Relaxed point defects in Ir4Ge5 (P-4c2)

Each is one defect in a periodic cell, named by the atoms that it adds and removes. Nearby atoms may have rearranged, and its site needn't be the most stable one. Unless it was free, the lattice is the bulk crystal's, which may come from another functional.

One interstitial Ir atom (Ge80Ir65, charge -1), relaxed in r2SCAN:
145
Lattice="11.287 0 0 0 11.287 0 0 0 18.3652" pbc="T T T"
Ir 11.274 5.667 0.162
Ir 5.656 11.271 0.192
Ge 7.644 1.126 0.991
Ir 5.705 2.811 1.046
Ir 11.219 2.835 1.044
Ge 9.298 4.526 0.995
Ge 7.512 6.738 1.025
Ge 1.977 6.754 1.022
Ir 5.645 8.454 1.039
Ir 11.28 8.477 1.042
Ge 3.658 10.159 1.01
Ge 9.414 10.19 1.026
Ge 3.843 4.643 1.148
Ge 1.8 0.99 1.155
Ir 8.471 2.822 2.515
Ge 10.451 6.796 2.549
Ir 2.825 8.463 2.529
Ir 8.469 8.464 2.49
Ge 4.803 1.202 2.589
Ge 0.85 4.377 2.642
Ge 6.491 10.112 2.563
Ir 2.838 2.824 2.726
Ge 10.487 1.377 2.792
Ge 6.446 4.244 2.816
Ge 4.844 7.071 2.835
Ge 0.802 9.84 2.854
Ir 8.507 0 3.244
Ir 8.421 5.645 3.238
Ir 2.856 5.657 3.252
Ir 2.783 11.275 3.258
Ir 0.003 0 4.638
Ir 5.649 0 4.585
Ge 7.459 1.8 4.603
Ge 9.467 3.846 4.607
Ir -0.001 5.643 4.588
Ir 5.645 5.652 4.64
Ge 1.823 7.442 4.622
Ge 7.465 7.483 4.575
Ge 9.467 9.448 4.576
Ge 3.822 9.485 4.619
Ge 1.825 1.811 4.661
Ge 3.822 3.84 4.667
Ir 5.648 8.474 5.948
Ir 11.285 8.451 5.943
Ir 5.654 2.809 5.984
Ir 11.28 2.826 5.979
Ge 4.292 0.829 6.435
Ge 9.988 0.833 6.523
Ge 1.288 4.822 6.5
Ge 9.963 6.468 6.464
Ge 6.94 10.468 6.489
Ge 6.897 4.819 6.566
Ge 4.384 6.485 6.562
Ge 1.21 10.455 6.605
Ir 2.822 2.831 6.746
Ir 8.463 2.828 6.689
Ir 2.822 8.473 6.7
Ir 8.466 8.47 6.681
Ge 1.097 1.929 8.18
Ge 6.74 1.899 8.158
Ge 4.545 3.718 8.187
Ge 10.182 3.736 8.164
Ir 2.813 5.648 8.159
Ir 8.474 5.648 8.161
Ge 1.097 7.551 8.162
Ge 6.759 7.581 8.162
Ge 10.169 9.346 8.168
Ge 4.551 9.39 8.161
Ir 2.839 11.278 8.154
Ir 8.463 11.275 8.16
Ir 0.008 11.275 9.149
Ir 11.282 5.642 9.233
Ir 5.65 5.654 9.161
Ir 5.66 -0.001 9.261
Ge 3.707 1.106 10.175
Ge 9.379 1.099 10.195
Ir 5.652 2.832 10.203
Ir 11.282 2.81 10.205
Ge 1.934 4.546 10.186
Ge 7.562 4.538 10.198
Ge 3.73 6.755 10.197
Ge 9.346 6.762 10.196
Ir 5.652 8.46 10.195
Ir 11.28 8.468 10.199
Ge 1.917 10.182 10.203
Ge 7.599 10.16 10.197
Ir 2.826 2.823 11.623
Ir 8.469 2.819 11.667
Ir 2.826 8.467 11.682
Ir 8.47 8.462 11.689
Ge 6.486 1.21 11.758
Ge 10.452 4.421 11.775
Ge 0.831 6.91 11.814
Ge 4.817 10.033 11.799
Ge 0.831 1.304 11.88
Ge 4.822 4.351 11.869
Ge 6.468 6.925 11.854
Ge 10.468 9.998 11.866
Ir 8.455 5.642 12.427
Ir 2.834 5.655 12.392
Ir 2.815 11.278 12.397
Ir 8.482 11.285 12.43
Ir 5.65 0.002 13.725
Ge 3.846 1.834 13.696
Ge 9.498 1.829 13.743
Ge 1.807 3.822 13.7
Ge 7.436 3.816 13.742
Ir -0.001 5.645 13.732
Ir 0.005 0 13.776
Ir 5.647 5.65 13.774
Ge 3.856 7.466 13.76
Ge 9.453 7.465 13.787
Ge 1.79 9.464 13.757
Ge 7.475 9.461 13.78
Ir 5.659 2.778 15.122
Ir 11.276 2.864 15.116
Ir 0 8.417 15.132
Ir 5.643 8.52 15.135
Ge 7.099 0.799 15.501
Ge 9.849 4.846 15.521
Ge 4.224 10.49 15.526
Ir 2.826 2.832 15.639
Ge 1.402 6.445 15.553
Ge 1.254 0.851 15.727
Ge 4.417 4.801 15.745
Ir 8.466 2.825 15.837
Ge 6.824 6.491 15.784
Ge 10.115 10.446 15.79
Ir 2.822 8.467 15.85
Ir 8.465 8.469 15.872
Ge 4.655 1.787 17.219
Ge 0.992 3.849 17.221
Ge 10.18 1.974 17.337
Ge 6.755 3.668 17.346
Ir 8.471 5.648 17.327
Ir 2.832 5.705 17.321
Ge 10.195 7.516 17.338
Ge 6.729 9.424 17.337
Ir 2.812 11.221 17.318
Ir 8.455 11.28 17.325
Ge 4.531 7.629 17.362
Ge 1.111 9.304 17.366
Ir 5.656 5.652 18.202
Ir 11.269 11.281 18.211
Ir 2.818 2.812 18.361

One interstitial Ir atom (Ge80Ir65, charge -3), loosely relaxed in r2SCAN:
145
Lattice="11.287 0 0 0 11.287 0 0 0 18.3652" pbc="T T T"
Ir 0.043 11.254 0.246
Ge 3.703 9.855 0.772
Ge 7.533 1.178 0.903
Ge 1.993 1.262 0.903
Ir 11.261 2.815 1.016
Ge 9.404 4.54 1.02
Ge 1.897 6.721 1.022
Ge 7.606 6.717 1.033
Ir 5.711 8.411 1
Ir 0.044 8.452 1.029
Ge 9.298 10.145 1.035
Ir 5.835 2.991 1.062
Ge 3.77 4.486 1.079
Ir 4.24 0.778 1.629
Ge 6.186 10.415 2.328
Ir 8.494 2.829 2.491
Ir 2.769 8.46 2.501
Ir 8.406 8.454 2.527
Ge 0.915 10.2 2.514
Ge 10.391 1.193 2.584
Ir 2.651 2.889 2.605
Ge 0.736 4.45 2.641
Ge 6.502 4.527 2.7
Ge 4.819 6.916 2.668
Ge 10.459 7.142 2.834
Ir 2.779 5.691 3.232
Ir 8.533 5.667 3.241
Ir 8.353 11.257 3.202
Ge 4.956 2.233 3.359
Ir 2.697 11.277 3.794
Ge 3.94 9.337 4.504
Ir 5.601 0.063 4.574
Ge 7.529 1.804 4.596
Ge 1.599 1.987 4.58
Ge 9.439 3.832 4.593
Ir 11.245 5.681 4.628
Ge 1.806 7.455 4.645
Ge 7.406 7.475 4.586
Ge 9.431 9.474 4.563
Ir 11.174 11.268 4.562
Ir 5.601 5.686 4.68
Ge 3.609 4.08 4.811
Ir 5.569 2.791 5.831
Ir 11.186 2.827 6.033
Ir 5.639 8.481 5.989
Ir 11.256 8.501 5.97
Ge 3.907 0.838 6.095
Ge 1.6 10.434 6.078
Ge 9.907 0.802 6.45
Ge 6.951 10.498 6.371
Ge 9.895 6.499 6.472
Ge 6.781 4.789 6.633
Ir 8.381 2.822 6.695
Ge 1.066 4.866 6.704
Ge 4.441 6.486 6.698
Ir 2.817 8.418 6.742
Ir 8.451 8.5 6.692
Ir 2.726 2.882 6.762
Ge 6.621 1.838 8.097
Ge 10.245 9.425 8.112
Ge 4.579 9.454 8.129
Ir 2.779 11.276 8.098
Ir 8.423 11.268 8.14
Ge 1.002 1.821 8.153
Ge 4.442 3.634 8.233
Ge 10.081 3.69 8.228
Ir 2.794 5.622 8.215
Ir 8.444 5.62 8.172
Ge 1.082 7.578 8.164
Ge 6.786 7.617 8.213
Ir 5.628 5.617 8.998
Ir 11.285 5.625 9.139
Ir 5.636 11.274 9.384
Ir 11.262 11.259 9.388
Ge 1.974 10.071 10.115
Ge 3.639 1.105 10.164
Ge 9.279 1.13 10.164
Ir 5.633 2.814 10.216
Ir 11.261 2.812 10.217
Ge 1.892 4.517 10.233
Ge 7.488 4.551 10.229
Ge 3.77 6.686 10.23
Ge 9.37 6.705 10.2
Ir 5.628 8.427 10.229
Ir 11.27 8.425 10.202
Ge 7.611 10.11 10.176
Ge 0.837 1.163 11.737
Ir 2.809 2.794 11.699
Ir 8.455 2.812 11.679
Ir 2.842 8.432 11.674
Ir 8.504 8.431 11.679
Ge 10.465 10.088 11.73
Ge 6.485 1.176 11.773
Ge 4.811 10.079 11.775
Ge 10.462 4.316 11.908
Ge 0.84 6.916 11.871
Ge 4.825 4.219 11.992
Ge 6.465 7.049 12.02
Ir 2.841 5.607 12.406
Ir 8.445 5.617 12.377
Ir 2.821 11.267 12.467
Ir 8.479 11.261 12.46
Ge 9.526 7.407 13.748
Ge 1.835 9.418 13.75
Ir 0.018 11.261 13.727
Ge 3.883 1.78 13.783
Ge 9.502 1.804 13.752
Ge 1.864 3.804 13.818
Ge 7.504 3.805 13.781
Ir 0.038 5.617 13.795
Ir 5.656 5.605 13.795
Ge 3.798 7.4 13.796
Ge 7.472 9.437 13.759
Ir 5.679 11.252 13.758
Ir 0.051 2.745 15.149
Ir 5.706 2.801 15.09
Ir 5.669 8.383 15.05
Ir 0.041 8.464 15.134
Ge 1.474 0.78 15.482
Ge 9.886 10.432 15.492
Ge 6.927 6.414 15.724
Ge 4.513 10.399 15.745
Ge 6.852 0.79 15.792
Ir 8.529 2.782 15.832
Ge 4.471 4.768 15.802
Ge 10.104 4.767 15.764
Ge 1.233 6.446 15.81
Ir 8.528 8.386 15.826
Ir 2.895 2.771 15.918
Ir 2.838 8.434 15.855
Ge 10.246 1.823 17.326
Ge 6.846 3.696 17.336
Ir 8.509 5.632 17.343
Ge 4.549 7.529 17.326
Ge 6.883 9.166 17.338
Ge 1.058 9.428 17.286
Ir 2.826 11.218 17.262
Ir 8.557 11.249 17.318
Ge 1.149 3.643 17.357
Ir 2.852 5.591 17.385
Ge 10.2 7.589 17.387
Ge 4.59 1.948 17.525
Ir 5.765 11.156 17.981
Ir 0.029 5.608 18.245
Ir 5.682 5.641 18.315

One interstitial Ir atom (Ge80Ir65, charge -2, atomic moments summing to 0.9 μB), loosely relaxed in r2SCAN:
145
Lattice="11.287 0 0 0 11.287 0 0 0 18.3652" pbc="T T T"
Ir 0.042 11.26 0.252
Ge 3.698 9.839 0.766
Ge 1.989 1.247 0.927
Ge 7.566 1.177 0.912
Ir 11.273 2.816 1.017
Ge 9.406 4.54 1.02
Ge 1.889 6.73 1.018
Ge 7.609 6.717 1.03
Ir 5.712 8.41 0.997
Ir 0.039 8.454 1.029
Ge 9.301 10.14 1.029
Ir 5.788 2.953 1.058
Ge 3.757 4.533 1.078
Ir 4.216 0.745 1.658
Ge 6.209 10.374 2.349
Ir 8.487 2.83 2.484
Ir 2.765 8.453 2.504
Ir 8.403 8.455 2.524
Ge 0.91 10.19 2.524
Ge 10.398 1.191 2.581
Ir 2.69 2.905 2.601
Ge 0.743 4.452 2.634
Ge 6.503 4.516 2.673
Ge 4.817 6.934 2.685
Ge 10.458 7.142 2.838
Ir 2.777 5.689 3.233
Ir 8.528 5.663 3.236
Ir 8.359 11.261 3.203
Ge 4.964 2.209 3.375
Ir 2.69 11.259 3.808
Ge 3.932 9.324 4.514
Ir 5.598 0.047 4.564
Ge 7.536 1.798 4.602
Ge 1.618 1.985 4.573
Ge 9.442 3.831 4.593
Ir 11.247 5.676 4.623
Ge 7.415 7.47 4.591
Ge 9.432 9.472 4.564
Ir 11.171 11.267 4.564
Ir 5.613 5.677 4.661
Ge 1.805 7.45 4.651
Ge 3.62 4.085 4.816
Ir 5.574 2.782 5.832
Ir 11.195 2.823 6.017
Ir 5.643 8.477 5.986
Ir 11.257 8.5 5.968
Ge 3.926 0.833 6.113
Ge 1.598 10.431 6.083
Ge 6.948 10.494 6.38
Ge 9.92 0.801 6.461
Ge 9.908 6.496 6.481
Ge 6.784 4.784 6.63
Ir 8.388 2.82 6.693
Ge 1.066 4.861 6.704
Ge 4.453 6.481 6.696
Ir 2.822 8.413 6.745
Ir 8.453 8.496 6.69
Ir 2.732 2.88 6.759
Ge 1.006 1.822 8.149
Ge 6.628 1.84 8.102
Ge 4.579 9.448 8.133
Ge 10.243 9.421 8.113
Ir 2.78 11.272 8.098
Ir 8.424 11.268 8.142
Ge 4.441 3.633 8.236
Ge 10.085 3.687 8.224
Ir 2.796 5.623 8.21
Ir 8.445 5.618 8.172
Ge 1.085 7.58 8.166
Ge 6.794 7.616 8.217
Ir 5.629 5.616 8.995
Ir 11.285 5.625 9.134
Ir 5.636 11.273 9.38
Ir 11.262 11.26 9.383
Ge 1.971 10.07 10.116
Ge 3.639 1.103 10.165
Ge 9.28 1.132 10.167
Ir 5.634 2.813 10.216
Ir 11.263 2.812 10.213
Ge 1.893 4.518 10.227
Ge 7.489 4.552 10.229
Ge 3.77 6.689 10.228
Ge 9.37 6.705 10.201
Ir 5.629 8.428 10.228
Ir 11.268 8.425 10.201
Ge 7.611 10.113 10.179
Ge 0.836 1.163 11.733
Ir 2.809 2.797 11.695
Ir 8.452 2.813 11.681
Ir 2.842 8.435 11.674
Ir 8.501 8.433 11.682
Ge 10.463 10.088 11.73
Ge 6.484 1.177 11.774
Ge 4.809 10.08 11.777
Ge 10.46 4.317 11.903
Ge 0.838 6.915 11.866
Ge 4.824 4.229 11.983
Ge 6.466 7.045 12.014
Ir 2.839 5.611 12.405
Ir 8.445 5.618 12.381
Ir 2.819 11.27 12.472
Ir 8.477 11.263 12.465
Ge 9.522 7.412 13.75
Ge 1.832 9.417 13.748
Ir 0.018 11.264 13.725
Ge 3.883 1.789 13.775
Ge 9.498 1.809 13.753
Ge 1.852 3.805 13.807
Ge 7.5 3.805 13.785
Ir 0.033 5.618 13.792
Ir 5.655 5.611 13.795
Ge 3.799 7.407 13.794
Ge 7.466 9.439 13.759
Ir 5.676 11.257 13.762
Ir 0.044 2.746 15.149
Ir 5.697 2.805 15.095
Ir 5.665 8.391 15.067
Ir 0.037 8.469 15.136
Ge 1.487 0.781 15.467
Ge 9.879 10.437 15.482
Ge 6.93 6.418 15.72
Ge 4.497 10.407 15.737
Ge 6.859 0.797 15.787
Ir 8.522 2.786 15.846
Ge 4.452 4.775 15.784
Ge 10.101 4.769 15.76
Ge 1.233 6.45 15.798
Ir 8.52 8.392 15.83
Ir 2.882 2.783 15.908
Ir 2.838 8.437 15.857
Ge 10.257 1.821 17.32
Ge 6.83 3.7 17.335
Ir 8.505 5.629 17.343
Ge 4.554 7.525 17.324
Ge 6.867 9.193 17.332
Ge 1.052 9.437 17.283
Ir 2.832 11.227 17.269
Ir 8.56 11.251 17.316
Ge 1.141 3.65 17.35
Ir 2.849 5.602 17.377
Ge 10.199 7.589 17.382
Ge 4.563 1.952 17.5
Ir 5.786 11.201 18.016
Ir 0.027 5.609 18.248
Ir 5.68 5.63 18.328

One interstitial Ge atom (Ge81Ir64, charge +2), relaxed in r2SCAN:
145
Lattice="11.287 0 0 0 11.287 0 0 0 18.3652" pbc="T T T"
Ge 2.307 2.076 0.139
Ir 11.269 5.653 0.21
Ir 5.653 11.255 0.18
Ge 7.646 1.095 1.009
Ir 5.649 2.825 1.018
Ge 9.29 4.472 0.987
Ge 3.817 4.603 1.041
Ge 7.498 6.75 1.014
Ge 1.996 6.783 0.999
Ir 5.637 8.45 1.035
Ge 3.58 10.268 1.049
Ir 0.046 2.734 1.091
Ir 0.003 8.476 1.081
Ge 9.441 10.233 1.075
Ge 0.844 0.483 2.001
Ir 2.846 2.795 2.437
Ir 8.362 2.833 2.485
Ir 2.844 8.471 2.504
Ir 8.453 8.481 2.473
Ge 4.777 1.173 2.554
Ge 0.833 4.474 2.58
Ge 10.419 6.781 2.558
Ge 6.494 10.117 2.555
Ge 6.402 4.27 2.787
Ge 4.846 7.086 2.842
Ir 8.519 0.025 3.239
Ir 2.883 5.621 3.204
Ir 8.38 5.659 3.209
Ge 10.386 1.895 3.345
Ge 0.697 9.276 3.338
Ir 2.785 11.262 3.285
Ge 1.945 1.823 4.618
Ge 7.427 1.802 4.596
Ge 3.817 3.84 4.589
Ir 11.281 5.638 4.607
Ir 5.632 5.652 4.634
Ge 7.466 7.461 4.582
Ge 3.831 9.46 4.614
Ge 9.364 9.497 4.593
Ir 0.013 11.271 4.616
Ir 5.628 11.284 4.566
Ge 9.309 4.035 4.741
Ge 1.947 7.248 4.746
Ir 11.265 2.785 5.706
Ir 0.006 8.479 5.752
Ir 5.619 2.803 5.959
Ir 5.651 8.479 5.952
Ge 4.302 0.814 6.443
Ge 7.011 10.468 6.394
Ge 10.126 0.851 6.646
Ge 1.128 4.766 6.631
Ge 6.82 4.814 6.628
Ge 4.468 6.466 6.65
Ge 10.13 6.502 6.624
Ge 1.191 10.427 6.62
Ir 8.436 2.8 6.69
Ir 2.799 2.85 6.693
Ir 8.477 8.442 6.676
Ir 2.836 8.465 6.704
Ge 4.579 9.4 8.149
Ir 8.448 11.28 8.147
Ge 6.715 1.867 8.153
Ge 1.175 1.979 8.215
Ge 10.047 3.649 8.244
Ge 4.503 3.676 8.187
Ir 2.808 5.619 8.175
Ir 8.466 5.648 8.174
Ge 6.793 7.604 8.19
Ge 10.14 9.292 8.181
Ir 2.833 11.277 8.157
Ge 1.236 7.616 8.268
Ir 11.28 5.632 8.957
Ir 11.281 11.284 8.981
Ir 5.64 5.639 9.064
Ir 5.64 11.279 9.324
Ge 9.403 1.047 10.216
Ge 3.678 1.132 10.186
Ir 5.641 2.829 10.201
Ir 11.277 2.81 10.209
Ge 1.863 4.587 10.23
Ge 7.528 4.551 10.207
Ge 3.755 6.72 10.212
Ge 9.415 6.69 10.221
Ir 5.645 8.442 10.207
Ir 11.281 8.46 10.218
Ge 7.611 10.141 10.177
Ge 1.871 10.223 10.221
Ge 6.479 1.191 11.745
Ir 2.812 2.83 11.687
Ir 8.46 2.808 11.669
Ir 8.474 8.439 11.676
Ir 2.841 8.467 11.674
Ge 4.812 10.082 11.754
Ge 0.822 1.355 11.948
Ge 4.816 4.312 11.908
Ge 10.45 4.274 11.928
Ge 6.464 6.982 11.937
Ge 0.84 7.057 11.987
Ge 10.457 9.886 11.989
Ir 2.794 0.001 12.411
Ir 2.809 5.64 12.394
Ir 8.468 5.629 12.391
Ir 8.492 11.274 12.413
Ge 7.436 3.808 13.74
Ir 0.007 5.633 13.75
Ir 5.649 11.283 13.725
Ir 11.279 0 13.782
Ge 3.83 1.811 13.773
Ge 9.479 1.803 13.765
Ge 1.859 3.822 13.803
Ir 5.646 5.625 13.784
Ge 9.425 7.437 13.806
Ge 3.86 7.458 13.757
Ge 1.829 9.484 13.787
Ge 7.473 9.459 13.774
Ir 5.654 2.776 15.109
Ir 0.013 2.86 15.13
Ir 0.002 8.41 15.098
Ir 5.656 8.497 15.114
Ge 7.1 0.788 15.497
Ge 9.837 4.844 15.512
Ge 1.414 6.47 15.549
Ge 4.309 10.467 15.595
Ge 1.187 0.812 15.759
Ge 4.474 4.792 15.816
Ge 6.805 6.487 15.816
Ge 10.122 10.417 15.809
Ir 2.834 2.801 15.913
Ir 8.479 2.817 15.856
Ir 2.832 8.468 15.85
Ir 8.474 8.46 15.877
Ge 4.762 1.806 17.225
Ge 0.954 3.928 17.2
Ir 2.839 0.005 17.306
Ir 8.488 5.65 17.327
Ir 2.805 5.656 17.329
Ir 8.453 11.273 17.321
Ge 10.151 1.965 17.397
Ge 6.82 3.667 17.394
Ge 10.196 7.534 17.374
Ge 4.492 7.647 17.395
Ge 1.179 9.283 17.41
Ge 6.746 9.397 17.354
Ir 5.651 5.648 18.142
Ir 0.004 11.25 18.18

One interstitial Ge atom (Ge81Ir64, charge +4), relaxed in r2SCAN:
145
Lattice="11.287 0 0 0 11.287 0 0 0 18.3652" pbc="T T T"
Ge 2.263 2.034 0.133
Ir 11.272 5.645 0.221
Ir 5.641 11.262 0.171
Ge 7.636 1.075 1.024
Ir 5.647 2.822 1.032
Ge 9.28 4.523 1.012
Ge 3.813 4.611 1.041
Ge 2 6.787 0.988
Ge 7.492 6.763 1.01
Ir 5.633 8.455 1.029
Ge 3.574 10.261 1.038
Ir 0.027 2.747 1.099
Ir 0.006 8.477 1.071
Ge 9.442 10.231 1.073
Ge 0.827 0.475 2.024
Ir 2.844 2.791 2.386
Ge 4.776 1.148 2.54
Ir 8.402 2.828 2.468
Ir 2.846 8.468 2.496
Ir 8.453 8.479 2.474
Ge 0.836 4.484 2.574
Ge 10.422 6.817 2.586
Ge 6.491 10.098 2.576
Ge 6.42 4.263 2.79
Ge 4.846 7.085 2.839
Ir 8.519 0.026 3.233
Ir 2.879 5.618 3.209
Ir 8.39 5.658 3.216
Ge 0.705 9.272 3.334
Ir 2.785 11.259 3.282
Ge 10.394 1.889 3.375
Ge 1.964 1.819 4.613
Ge 7.432 1.792 4.6
Ge 3.817 3.838 4.584
Ir -0.001 5.636 4.597
Ir 5.637 5.648 4.624
Ge 7.468 7.462 4.588
Ge 3.828 9.459 4.616
Ge 9.359 9.504 4.602
Ir 0.018 11.262 4.616
Ir 5.626 11.284 4.567
Ge 1.955 7.253 4.75
Ge 9.32 4.037 4.751
Ir 11.275 2.775 5.683
Ir 0.005 8.478 5.74
Ir 5.624 2.804 5.941
Ir 5.651 8.477 5.947
Ge 6.981 10.467 6.429
Ge 4.31 0.816 6.452
Ge 1.122 4.756 6.64
Ge 6.818 4.811 6.63
Ge 10.142 6.506 6.634
Ge 1.191 10.42 6.628
Ge 10.144 0.854 6.663
Ir 2.803 2.847 6.689
Ir 8.444 2.799 6.687
Ge 4.478 6.463 6.656
Ir 8.477 8.445 6.674
Ir 2.839 8.465 6.704
Ir 8.452 11.28 8.148
Ge 6.72 1.875 8.151
Ge 1.189 1.978 8.224
Ge 4.5 3.672 8.187
Ir 2.81 5.617 8.175
Ir 8.467 5.649 8.171
Ge 6.799 7.606 8.194
Ge 10.137 9.291 8.182
Ge 4.573 9.393 8.159
Ir 2.835 11.276 8.16
Ge 10.023 3.647 8.27
Ge 1.249 7.615 8.275
Ir 11.281 5.629 8.955
Ir 11.282 11.282 8.984
Ir 5.64 5.638 9.056
Ir 5.643 11.282 9.31
Ge 9.4 1.049 10.215
Ge 3.683 1.129 10.191
Ir 5.642 2.831 10.199
Ir 11.28 2.81 10.208
Ge 1.869 4.583 10.229
Ge 7.525 4.557 10.21
Ge 3.758 6.718 10.214
Ge 9.414 6.692 10.218
Ir 5.646 8.441 10.209
Ir 11.282 8.457 10.213
Ge 7.609 10.14 10.174
Ge 1.879 10.22 10.221
Ge 6.478 1.187 11.735
Ir 2.812 2.83 11.693
Ir 8.459 2.809 11.67
Ir 8.479 8.442 11.675
Ir 2.837 8.465 11.675
Ge 4.813 10.076 11.761
Ge 0.825 1.351 11.939
Ge 4.818 4.318 11.902
Ge 10.451 4.274 11.925
Ge 6.467 6.988 11.944
Ge 0.841 7.031 11.96
Ge 10.458 9.911 11.957
Ir 2.797 0.002 12.416
Ir 2.811 5.637 12.406
Ir 8.47 5.63 12.391
Ir 8.491 11.277 12.416
Ir 5.654 0 13.726
Ge 7.429 3.804 13.733
Ir 11.277 0.002 13.779
Ge 3.831 1.815 13.777
Ge 9.475 1.809 13.762
Ge 1.857 3.812 13.809
Ir 0.006 5.634 13.75
Ir 5.647 5.624 13.788
Ge 9.437 7.446 13.796
Ge 3.856 7.459 13.754
Ge 1.821 9.484 13.778
Ge 7.473 9.458 13.77
Ir 5.646 2.777 15.107
Ir 0.006 2.866 15.129
Ir 0.003 8.415 15.117
Ir 5.652 8.492 15.11
Ge 7.098 0.792 15.502
Ge 9.813 4.85 15.491
Ge 1.423 6.472 15.536
Ge 4.326 10.47 15.597
Ge 1.167 0.814 15.756
Ge 4.498 4.792 15.83
Ge 6.821 6.487 15.801
Ge 10.09 10.424 15.78
Ir 8.474 2.821 15.858
Ir 2.827 8.479 15.851
Ir 8.474 8.457 15.875
Ir 2.824 2.795 15.979
Ge 4.769 1.818 17.23
Ge 0.926 3.941 17.186
Ir 2.829 0.002 17.29
Ir 2.806 5.639 17.318
Ir 8.488 5.656 17.33
Ir 8.455 11.277 17.326
Ge 10.141 1.966 17.393
Ge 6.826 3.669 17.406
Ge 10.2 7.526 17.368
Ge 4.506 7.646 17.376
Ge 1.147 9.292 17.385
Ge 6.748 9.399 17.353
Ir 5.645 5.645 18.151
Ir 0.012 11.267 18.197

One interstitial Ge atom (Ge81Ir64, charge -2), loosely relaxed in r2SCAN:
145
Lattice="11.287 0 0 0 11.287 0 0 0 18.3652" pbc="T T T"
Ir 0.041 5.635 0.242
Ir 0.021 11.284 0.236
Ir 5.596 5.608 0.254
Ge 3.711 4.106 0.845
Ge 2.048 6.98 0.788
Ge 9.311 9.933 0.87
Ge 2.048 1.08 1.031
Ir 5.874 2.774 0.972
Ge 9.32 4.445 0.98
Ge 7.613 6.713 1.027
Ir 5.637 8.421 1.046
Ir 0.073 8.485 1.001
Ge 3.858 10.197 0.996
Ge 7.568 1.001 1.066
Ir 11.263 2.807 1.101
Ge 10.338 0.882 2.383
Ge 0.928 4.762 2.441
Ir 8.498 2.806 2.512
Ge 4.699 6.662 2.495
Ir 8.402 8.444 2.519
Ir 2.886 8.452 2.478
Ir 2.541 2.852 2.567
Ge 6.491 4.387 2.619
Ge 10.435 6.928 2.607
Ge 6.394 9.958 2.732
Ge 0.943 10.108 2.672
Ge 4.842 1.639 2.847
Ir 3.128 11.264 3.112
Ir 8.453 5.666 3.278
Ir 8.354 11.261 3.3
Ir 2.804 5.685 3.728
Ge 0.468 2.346 3.848
Ge 1.698 7.699 4.529
Ir 5.687 0.028 4.638
Ge 7.505 1.864 4.619
Ge 3.748 3.616 4.588
Ge 9.488 3.855 4.568
Ir 5.624 5.609 4.563
Ir 11.255 5.758 4.575
Ge 7.335 7.45 4.579
Ge 9.414 9.393 4.594
Ge 3.856 9.497 4.625
Ir 11.125 11.151 4.634
Ge 2.208 0.877 5.18
Ir 5.624 2.844 5.956
Ir 11.22 8.424 6.018
Ir 5.607 8.459 6.027
Ir 11.216 3.103 6.133
Ge 1.648 4.847 6.122
Ge 3.981 6.516 6.107
Ge 7.127 10.456 6.35
Ge 6.971 4.844 6.403
Ge 9.865 6.435 6.401
Ge 9.995 0.941 6.479
Ir 2.803 2.718 6.749
Ir 8.442 2.887 6.733
Ir 8.396 8.404 6.726
Ir 2.777 8.568 6.741
Ge 4.659 0.775 6.8
Ge 0.996 10.442 6.785
Ge 4.584 3.819 8.118
Ir 2.828 5.661 8.125
Ge 1.028 7.469 8.127
Ge 6.598 7.487 8.131
Ir 2.808 0.017 8.193
Ir 8.463 0.041 8.192
Ge 1.012 2.022 8.181
Ge 6.809 1.96 8.241
Ge 10.21 3.875 8.219
Ir 8.42 5.66 8.171
Ge 10.074 9.33 8.231
Ge 4.541 9.376 8.172
Ir 0.01 0.01 9.122
Ir 5.61 0.03 9.218
Ir 5.627 5.649 9.431
Ir 11.283 5.683 9.509
Ge 1.996 4.477 10.144
Ge 3.64 6.853 10.129
Ge 9.385 1.117 10.219
Ge 3.682 1.152 10.203
Ir 5.627 2.833 10.22
Ge 7.616 4.485 10.194
Ge 9.271 6.838 10.177
Ir 5.631 8.497 10.229
Ir 11.283 8.498 10.217
Ge 1.914 10.183 10.207
Ge 7.559 10.177 10.186
Ir 11.262 2.839 10.267
Ir 2.829 2.84 11.716
Ir 8.494 2.826 11.714
Ge 4.79 4.499 11.748
Ge 0.858 6.826 11.744
Ge 6.481 6.827 11.745
Ir 2.819 8.484 11.702
Ir 8.447 8.49 11.716
Ge 6.474 1.265 11.831
Ge 10.438 4.51 11.781
Ge 0.835 1.302 11.87
Ge 10.464 10.028 11.85
Ge 4.821 10.059 11.853
Ir 2.82 0.019 12.447
Ir 8.477 0.013 12.429
Ir 2.818 5.655 12.547
Ir 8.456 5.665 12.56
Ge 9.558 7.531 13.744
Ir 0.024 0.007 13.776
Ir 5.669 0.013 13.796
Ge 3.875 1.835 13.784
Ge 9.502 1.819 13.792
Ge 1.786 3.793 13.785
Ge 7.441 3.767 13.752
Ir 5.653 5.647 13.755
Ir 0.015 5.67 13.779
Ge 3.881 7.505 13.753
Ge 1.838 9.462 13.786
Ge 7.443 9.477 13.793
Ir 0.026 2.796 15.218
Ir 5.672 2.844 15.151
Ir 5.677 8.386 15.156
Ir 0.05 8.462 15.195
Ge 7.191 6.446 15.429
Ge 1.503 6.47 15.51
Ge 1.457 0.816 15.554
Ge 4.303 4.813 15.576
Ge 9.925 4.796 15.56
Ge 9.949 10.459 15.588
Ge 6.882 0.82 15.802
Ge 4.528 10.436 15.811
Ir 2.838 2.824 15.915
Ir 8.506 2.79 15.861
Ir 2.864 8.494 15.883
Ir 8.522 8.46 15.89
Ge 6.776 3.793 17.315
Ir 2.842 5.573 17.328
Ir 8.499 5.64 17.315
Ge 4.623 7.449 17.317
Ge 10.296 7.496 17.33
Ge 1.113 9.452 17.321
Ir 8.54 11.248 17.342
Ir 2.848 11.277 17.319
Ge 10.226 1.852 17.383
Ge 4.593 1.961 17.376
Ge 1.031 3.742 17.372
Ge 6.791 9.232 17.379
Ir 5.716 11.25 18.114
